Relaxed structures: amorphous C51Si31N18 at 2.903 g/cm³

A learned potential made each cell by melting and quenching, and DFT then relaxed it at 0 K.

A cell of the glass, at a fixed density (51 C, 18 N and 31 Si atoms), relaxed in r2SCAN+rVV10:
100
Lattice="9.9753 0 0 0 9.9753 0 0 0 9.9753" pbc="T T T"
Si 9.373 1.568 0.056
C 4.588 2.679 0.086
Si 5.101 7.372 0.117
N 6.736 7.911 0.144
C 9.853 4.577 0.2
Si 6.981 9.594 0.231
N 8.636 0.045 0.319
C 4.959 5.58 0.25
N 9.384 7.531 0.288
C 5.88 3.234 0.676
C 3.339 3.492 0.683
C 1.876 6.113 0.728
C 8.402 4.444 0.765
C 0.755 5.177 1.129
N 3.84 8.071 1.098
N 1.258 8.907 1.11
Si 2.828 9.547 1.142
Si 1.425 2.79 1.259
C 8.202 2.986 1.29
C 6.922 2.452 1.395
C 5.455 4.569 1.392
Si 9.496 8.933 1.377
C 5.721 0.158 1.516
C 9.506 2.344 1.753
C 4.107 4.024 1.972
C 7.922 5.146 2.098
Si 2.927 6.902 2.081
C 6.478 1.325 2.162
C 6.516 5.221 2.371
C 0.357 5.265 2.575
C 3.3 0.508 2.714
C 3.478 5.091 2.83
Si 3.819 2.409 3.043
C 9.018 5.404 3.019
C 1.957 2.651 3.121
Si 4.729 9.367 3.067
C 8.932 9.467 3.143
Si 9.657 1.314 3.292
Si 1.779 4.458 3.549
C 5.829 5.919 3.499
Si 7.338 0.566 3.564
C 4.398 5.79 3.652
C 3.252 7.925 3.73
C 2.239 0.207 3.767
C 1.393 1.474 4.07
C 2.185 8.871 4.253
N 8.371 1.714 4.387
C 5.88 0.019 4.563
N 4.462 2.735 4.613
C 6.245 6.808 4.582
C 3.78 6.759 4.654
Si 8.614 5.703 4.84
Si 9.153 8.502 4.758
C 7.593 7.198 5.078
C 1.114 8.226 5.134
N 7.619 4.392 5.346
C 2.127 4.582 5.343
Si 5.36 1.567 5.448
C 5.056 7.205 5.409
C 1.258 6.773 5.491
Si 8.291 2.851 5.607
C 2.614 6.062 5.59
C 0.23 5.876 5.754
Si 1.372 1.868 6.031
Si 3.746 3.753 6.008
Si 5.574 8.89 6.058
Si 6.125 4.282 6.215
C 0.844 4.582 6.32
N 6.728 2.392 6.513
C 0.008 3.192 6.485
N 8.997 8.927 6.491
C 4.026 1.06 6.619
C 4.039 9.684 6.815
C 3.258 5.717 6.941
Si 7.642 7.907 6.942
Si 0.692 8.949 6.927
C 3.087 2.191 7.002
N 1.181 0.575 7.207
Si 4.795 6.561 7.162
N 6.138 5.553 7.41
C 1.205 4.81 7.821
C 9.538 3.228 7.969
C 2.483 5.244 8.049
Si 3.254 8.761 8.19
Si 6.914 2.046 8.272
N 1.578 8.178 8.283
Si 2.131 1.35 8.468
N 8.658 2.258 8.55
N 4.516 7.656 8.485
C 0.176 4.238 8.707
N 6.277 0.585 8.935
Si 6.185 4.918 8.993
C 5.741 3.207 9.125
N 3.284 0.156 9.415
Si 8.028 6.967 9.362
C 7.796 5.197 9.588
N 1.153 1.734 9.818
Si 3.182 5.11 9.764
Si 4.86 0.887 9.929
Si 1.067 7.594 9.87

A cell of the glass, at a fixed density (51 C, 18 N and 31 Si atoms), relaxed in r2SCAN+rVV10:
100
Lattice="9.9753 0 0 0 9.9753 0 0 0 9.9753" pbc="T T T"
Si 4.677 1.398 0.247
C 5.935 4.992 0.196
Si 1.454 8.518 0.233
C 9.033 3.476 0.331
C 4.382 4.7 0.343
Si 0.922 5.26 0.289
C 9.643 8.991 0.4
C 6.465 1.98 0.79
C 7.429 0.832 0.895
Si 4.303 8.495 0.975
Si 6.975 7.472 1.076
C 8.771 7.905 1.214
C 6.64 5.671 1.349
N 1.489 1.834 1.597
C 3.654 4.912 1.569
C 9.332 3.459 1.675
C 2.599 8.983 1.701
C 2.157 4.951 1.757
C 9.228 9.226 1.814
Si 9.645 6.33 1.918
C 8.163 0.292 2.036
C 4.136 1.421 2.023
C 6.156 2.599 2.103
N 5.642 8.178 2.077
Si 1.129 3.368 2.279
Si 2.541 0.777 2.459
C 4.877 2.359 2.715
C 6.393 5.347 2.655
C 1.501 6.137 2.695
C 8.524 3.18 2.796
C 7.133 3.061 2.923
Si 1.745 7.996 3.095
C 0.087 8.966 3.056
Si 4.687 4.993 3.196
C 8.221 0.366 3.491
N 9.081 5.841 3.522
Si 5.46 7.84 3.856
C 9.256 2.829 3.964
C 4.727 3.241 3.995
C 0.675 3.39 4.083
Si 7.455 5.743 4.101
C 9.356 9.549 4.086
N 2.376 0.952 4.214
Si 0.668 5.327 4.174
N 4.336 6.421 4.167
C 7.485 1.091 4.509
N 5.002 9.346 4.648
Si 6.527 2.898 4.677
N 6.901 7.315 4.663
N 2.49 8.259 4.662
C 8.779 1.847 4.868
Si 3.331 9.725 5.045
Si 1.39 2.065 5.16
C 3.941 3.101 5.255
N 7.175 4.452 5.284
Si 3.218 6.914 5.455
C 9.756 9.716 5.54
Si 6.242 0.214 5.608
N 1.899 5.599 5.673
C 9.751 1.221 5.856
C 9.373 7.41 6.072
C 5.846 1.866 6.346
Si 2.899 4.199 6.334
Si 7.557 7.574 6.273
C 4.453 2.439 6.391
C 0.102 8.64 6.393
N 3.369 0.217 6.694
N 1.76 2.926 6.785
Si 0.362 6.104 6.778
N 9.484 4.617 6.876
Si 7.724 4.671 6.882
N 6.777 9.057 6.939
C 3.89 7.325 7.127
C 9.266 1.595 7.329
N 7.181 6.208 7.347
Si 2.953 1.737 7.538
Si 7.336 1.826 7.663
Si 0.171 3.247 7.651
C 0.954 8.403 7.694
C 3.697 4.777 7.946
Si 3.494 8.936 7.851
N 7.237 3.512 8.075
C 4.279 6.181 8.067
C 1.052 7.086 8.139
C 9.86 0.717 8.424
C 1.399 0.778 8.575
Si 6.042 6.195 8.614
C 1.809 9.288 8.589
Si 6.421 9.191 8.678
C 3.784 3.988 9.084
C 3.455 2.518 9.222
C 9.099 9.949 9.296
C 7.661 0.365 9.448
N 6.443 7.662 9.427
N 4.733 9.682 9.414
C 0.39 3.566 9.466
C 1.695 6.769 9.462
Si 3.532 6.628 9.717
Si 7.222 3.522 9.808
Si 1.664 2.098 9.869

A cell of the glass, at a fixed density (51 C, 18 N and 31 Si atoms), relaxed in r2SCAN+rVV10:
100
Lattice="9.9753 0 0 0 9.9753 0 0 0 9.9753" pbc="T T T"
C 6.976 6.672 0.02
C 0.67 6.143 0.209
C 6.521 1.753 0.336
C 9.22 5.731 0.425
Si 2.953 9.881 0.586
Si 8.336 1.393 0.705
Si 0.743 2.644 0.788
N 4.409 3.703 0.924
N 9.058 2.885 1.149
Si 5.981 3.217 1.45
C 4.202 6.292 1.47
Si 5.777 0.676 1.631
Si 8.776 4.478 1.648
Si 0.275 9.211 1.601
N 4.311 9.765 1.631
N 1.723 0.201 1.777
Si 6.864 6.483 1.777
N 8.856 0.224 1.95
Si 1.213 6.198 1.971
C 6.968 4.64 2.143
Si 3.265 3.815 2.251
C 3.045 5.763 2.295
C 1.603 2.943 2.387
C 5.143 6.917 2.39
N 6.546 9.377 2.476
N 5.937 2.048 2.782
C 0.537 7.779 2.765
Si 5.029 8.718 2.849
C 9.899 5.18 2.901
Si 8.889 6.801 3.055
Si 1.67 1.276 3.173
Si 7.908 9.788 3.391
C 7.058 4.566 3.619
C 3.433 6.105 3.668
Si 0.812 3.968 3.849
C 4.678 6.581 3.754
C 6.714 2.162 3.899
C 1.014 8.07 4.132
C 0.276 0.699 4.301
C 7.156 3.426 4.341
N 2.852 1.601 4.359
Si 3.53 3.227 4.476
N 4.907 8.744 4.613
C 7.147 1.015 4.713
Si 7.592 6.026 4.73
C 8.709 8.707 4.681
C 0.166 9.225 4.74
C 2.707 6.071 4.94
C 2.192 4.586 5.009
C 4.974 7.276 5.04
C 1.842 7.402 5.003
C 9.588 1.588 5.133
C 9.955 2.993 5.195
Si 5.648 0.092 5.555
C 8.182 1.448 5.831
Si 8.272 3.46 5.843
N 8.643 5.293 5.784
C 6.272 6.888 5.753
C 4.673 2.77 5.873
Si 2.734 1.026 5.996
C 3.843 6.493 5.987
C 8.405 8.336 5.975
C 2.282 8.123 6.23
C 0.519 9.262 6.168
C 4.533 1.333 6.375
C 5.514 3.644 6.446
Si 1.28 3.731 6.359
C 1.863 9.501 6.518
C 7.094 7.965 6.587
Si 5.273 5.458 6.762
C 3.203 7.435 6.928
C 9.548 8.49 6.868
N 2.079 2.344 6.994
C 6.486 9.317 7.048
Si 9.038 5.255 7.413
N 0.746 4.886 7.543
Si 7.756 0.811 7.611
N 8.113 3.804 7.664
C 7.338 7.367 7.88
Si 6.465 3.479 8.015
C 5.372 9.215 8.02
C 9.686 7.889 8.103
Si 4.721 0.959 8.207
C 8.62 6.871 8.315
N 5.509 4.86 8.527
Si 1.959 1.957 8.63
Si 3.45 7.488 8.733
C 6.317 1.792 8.755
C 5.199 8.087 8.788
C 6.423 7.351 8.88
C 9.073 0.952 9.046
Si 1.593 5.044 9.034
N 3.134 5.78 9.007
N 3.325 1.076 9.276
C 0.393 1.292 9.301
N 1.714 3.421 9.574
C 8.29 6.382 9.649
Si 0.739 7.98 9.641
N 2.421 8.461 9.699
Si 4.467 5.158 9.88

A cell of the glass, at a fixed density (51 C, 18 N and 31 Si atoms), relaxed in r2SCAN+rVV10:
100
Lattice="9.9753 0 0 0 9.9753 0 0 0 9.9753" pbc="T T T"
Si 6.662 5.988 0.143
C 4.995 8.029 0.215
Si 3.242 1.393 0.399
C 9.307 2.377 0.515
C 6.295 7.752 0.502
C 3.715 3.147 0.555
Si 1.491 8.335 0.587
N 0.924 4.779 0.868
C 0.962 0.129 1.037
Si 0.952 3.08 1.132
Si 3.955 4.82 1.206
N 5.703 4.981 1.182
C 4.417 8.813 1.289
C 8.102 9.269 1.258
Si 9.624 5.811 1.39
C 7.212 0.567 1.525
C 3.095 8.735 1.504
Si 6.169 3.339 1.614
C 7.041 8.268 1.629
C 0.425 7.459 1.778
C 2.075 0.821 1.861
Si 8.433 1.864 2.116
Si 9.788 9.291 2.357
C 5.372 1.833 2.505
C 5.197 9.318 2.542
N 7.572 3.305 2.575
C 6.216 0.579 2.663
C 1.563 2.153 2.686
C 2.661 9.578 2.696
C 6.336 8.253 2.879
C 3.511 4.747 2.977
N 9.117 5.455 2.997
C 4.215 1.581 3.121
C 1.226 7.36 3.106
C 4.039 0.035 3.4
Si 3.038 2.981 3.524
C 1.505 8.838 3.469
C 9.073 0.825 3.589
Si 7.92 4.512 3.756
Si 2.469 6.105 3.785
N 6.548 5.592 4.047
Si 9.939 6.447 4.14
C 6.687 0.52 4.238
Si 4.838 5.31 4.206
Si 0.544 1.741 4.259
Si 6.904 7.302 4.381
C 8.003 0.556 4.62
N 3.898 6.766 4.573
N 8.627 7.444 4.814
N 1.244 5.509 4.878
C 4.398 9.925 4.851
Si 1.765 9.169 5.226
C 5.665 0.357 5.294
C 8.654 3.841 5.32
C 3.251 3.313 5.412
N 1.393 0.837 5.487
C 9.92 3.019 5.463
C 4.406 4.161 5.532
C 3.521 9.335 5.82
N 6.039 7.522 5.965
Si 4.27 7.616 6.004
C 8.387 0.252 6.123
Si 1.235 4.316 6.13
Si 9.16 8.418 6.178
N 0.898 8.12 6.299
C 8.007 3.943 6.561
C 5.924 0.35 6.77
C 2.986 2.765 6.754
Si 9.388 1.792 6.87
C 4.795 4.175 6.885
C 7.132 4.997 6.967
C 3.511 0.068 7.136
Si 2.02 1.217 7.1
C 7.275 0.193 7.237
Si 7.012 6.782 7.179
C 5.885 4.926 7.477
Si 1.609 7.023 7.524
N 3.404 7.179 7.47
N 8.457 7.589 7.519
C 3.971 3.346 7.61
C 4.722 0.385 7.696
C 8.415 3.123 7.652
C 1.242 5.239 7.673
N 0.553 1.124 8.037
N 5.776 6.107 8.435
C 7.521 0.034 8.677
Si 4.184 6.825 8.949
N 0.959 7.711 9.015
C 4.734 0.976 9.094
Si 4.809 2.838 9.115
Si 9.17 7.547 9.071
Si 1.853 4.705 9.304
Si 8.302 3.573 9.393
Si 9.921 0.795 9.653
C 8.557 9.327 9.654
Si 6.458 0.973 9.818
C 2.306 2.912 9.826
N 6.533 2.849 9.867
C 8.409 5.602 9.924
N 3.251 5.713 9.855

A cell of the glass, at a fixed density (51 C, 18 N and 31 Si atoms), relaxed in r2SCAN+rVV10:
100
Lattice="9.9753 0 0 0 9.9753 0 0 0 9.9753" pbc="T T T"
Si 4.86 2.645 0.079
C 0.873 1.857 0.289
C 9.628 2.42 0.277
Si 9.552 4.286 0.329
N 0.07 8.939 0.267
C 8.384 1.619 0.366
Si 2.262 5.714 0.378
Si 0.023 7.207 0.44
N 8.267 6.711 0.532
Si 8.481 9.638 0.536
Si 2.443 2.652 0.826
Si 3.322 9.635 0.929
N 5.066 9.614 0.926
N 5.364 6.427 1.317
C 1.624 7.121 1.647
C 2.724 4.431 1.651
Si 6.994 7.114 1.692
N 7.425 8.842 1.719
C 2.556 8.23 1.894
C 2.632 1.188 2.076
C 9.345 4.578 2.132
Si 8.174 2.002 2.231
Si 6.129 9.804 2.309
Si 5.106 2.368 2.432
Si 4.384 5.322 2.443
C 8.192 3.867 2.454
N 6.567 1.472 2.565
C 0.749 6.737 2.764
N 5.383 4.005 2.967
C 9.386 0.949 3.125
C 3.742 1.14 3.121
C 9.94 5.51 3.067
Si 1.706 4.373 3.197
C 2.8 8.598 3.2
Si 1.171 1.291 3.342
N 6.923 6.489 3.315
Si 6.896 4.698 3.481
C 3.895 9.584 3.604
C 5.384 9.239 3.906
N 1.218 2.947 4.005
C 0.703 7.511 3.96
C 3.752 6.013 4.092
C 1.871 8.234 4.222
C 2.597 5.284 4.445
C 9.352 5.716 4.469
Si 6.03 7.467 4.476
C 3.409 0.689 4.589
Si 9.143 1.008 4.918
C 9.664 7.001 4.889
C 5.612 0.216 5.04
C 4.454 6.769 4.968
C 2.002 0.378 5.065
C 7.365 4.268 5.179
C 8.626 4.735 5.411
C 4.515 0.869 5.544
C 2.214 8.865 5.461
C 1.818 5.199 5.575
Si 7.116 0.832 5.689
Si 0.931 3.584 5.664
N 6.855 7.492 5.994
C 6.528 3.561 6.138
C 8.48 9.626 6.117
Si 8.554 7.787 6.205
Si 0.966 1.132 6.429
C 5.332 4.085 6.435
C 4.072 7.279 6.353
C 3.12 8.499 6.406
C 9.381 4.261 6.652
N 1.718 2.61 6.816
C 1.764 5.838 6.832
C 6.815 2.281 6.903
C 4.401 1.347 6.97
C 4.188 4.337 6.963
Si 5.68 7.615 7.25
Si 3.25 2.801 7.524
Si 3.371 5.928 7.484
C 5.665 1.714 7.624
C 8.62 3.602 7.729
Si 0.259 5.714 7.668
N 8.978 6.96 7.689
Si 8.668 0.33 7.789
Si 3.648 9.655 7.776
N 0.429 0.308 7.871
C 8.036 2.201 7.876
N 5.133 8.939 8.172
N 6.227 6.576 8.523
C 8.166 4.423 8.831
Si 7.871 6.293 8.826
C 5.995 1.537 9.035
N 7.68 9.385 8.981
N 3.54 6.078 9.23
C 7.361 2.2 9.281
C 3.298 2.748 9.267
N 2.722 9.668 9.269
Si 1.077 0.17 9.44
Si 5.988 9.721 9.372
C 7.071 3.679 9.46
C 0.629 5.609 9.515
Si 5.195 5.841 9.688
C 5.861 4.143 9.794

A cell of the glass, at a fixed density (51 C, 18 N and 31 Si atoms), relaxed in r2SCAN+rVV10:
100
Lattice="9.9753 0 0 0 9.9753 0 0 0 9.9753" pbc="T T T"
C 9.273 9.005 0.122
C 9.169 5.498 0.267
C 8.058 8.019 0.274
Si 1.119 8.653 0.297
Si 6.345 0.391 0.412
N 2.763 3.024 0.513
C 9.339 1.418 0.92
C 6.137 4.71 0.892
C 1.933 0.188 1.009
Si 7.628 3.707 1.171
C 9.102 9.923 1.325
N 4.878 0.477 1.446
Si 5.597 7.464 1.41
Si 2.857 6.564 1.475
C 9.211 4.762 1.608
C 1.303 7.507 1.738
C 7.332 8.264 1.712
C 7.59 9.844 1.707
N 3.939 7.918 1.809
C 0.052 2.234 1.904
C 6.056 5.742 1.903
Si 3.412 9.584 1.955
C 0.198 3.612 2.096
Si 2.891 3.502 2.166
N 6.874 2.592 2.274
N 3.284 5.195 2.371
Si 5.422 1.649 2.567
C 9.822 9.405 2.656
C 0.644 8.114 2.786
Si 8.596 5.989 2.916
Si 1.055 0.844 3.005
N 4.087 2.62 3.028
C 7.556 0.115 3.134
C 7.94 7.79 3.083
C 1.276 3.82 3.164
N 2.704 0.185 3.472
C 8.642 9.191 3.565
Si 2.319 5.219 3.811
Si 6.252 5.289 3.791
C 6.573 0.731 3.968
Si 7.223 2.575 3.966
C 0.662 7.612 4.181
C 8.051 5.014 4.273
C 7.016 7.676 4.305
C 8.587 3.608 4.531
C 5.809 7.019 4.453
C 1.723 6.696 4.625
N 0.515 1.469 4.733
Si 4.181 3.081 4.679
Si 0.394 3.203 4.672
C 5.897 3.636 4.827
N 3.284 4.498 5.036
C 4.77 7.84 5.038
C 8.814 9.082 5.026
Si 3.39 0.225 5.054
C 4.96 9.22 5.12
C 9.777 7.97 5.21
C 6.298 9.822 5.236
C 7.387 8.664 5.405
Si 3.039 7.582 5.61
N 3.635 1.789 5.685
Si 9.49 0.667 5.881
C 6.424 4.276 6.107
N 2.527 9.146 6.146
Si 8.101 3.344 6.305
C 0.643 4.232 6.293
Si 1.163 5.966 6.3
C 9.741 7.166 6.434
N 8.053 1.588 6.457
Si 3.82 4.955 6.621
C 5.649 5.265 6.687
C 7.419 8.081 6.826
Si 6.62 0.696 6.928
N 2.815 6.419 6.978
C 9.606 3.99 7.179
C 8.589 7.198 7.176
N 0.239 0.201 7.402
Si 3.819 2.122 7.379
Si 6.285 6.733 7.562
Si 1.867 9.64 7.638
N 5.543 1.823 7.698
C 3.336 3.767 7.81
C 7.337 9.228 7.947
N 2.801 1.023 8.309
C 8.068 6.317 8.299
C 4.882 7.536 8.469
Si 8.947 0.124 8.6
Si 3.13 7.067 8.611
Si 8.832 4.578 8.692
N 1.946 8.312 8.77
Si 6.209 2.503 9.193
C 6.887 8.709 9.335
C 8.015 2.995 9.432
Si 3.556 4.283 9.482
C 5.671 7.907 9.542
C 8.789 1.703 9.641
N 2.897 5.89 9.833
C 8.461 6.614 9.757
Si 2.463 1.46 9.913
C 5.332 4.064 9.95
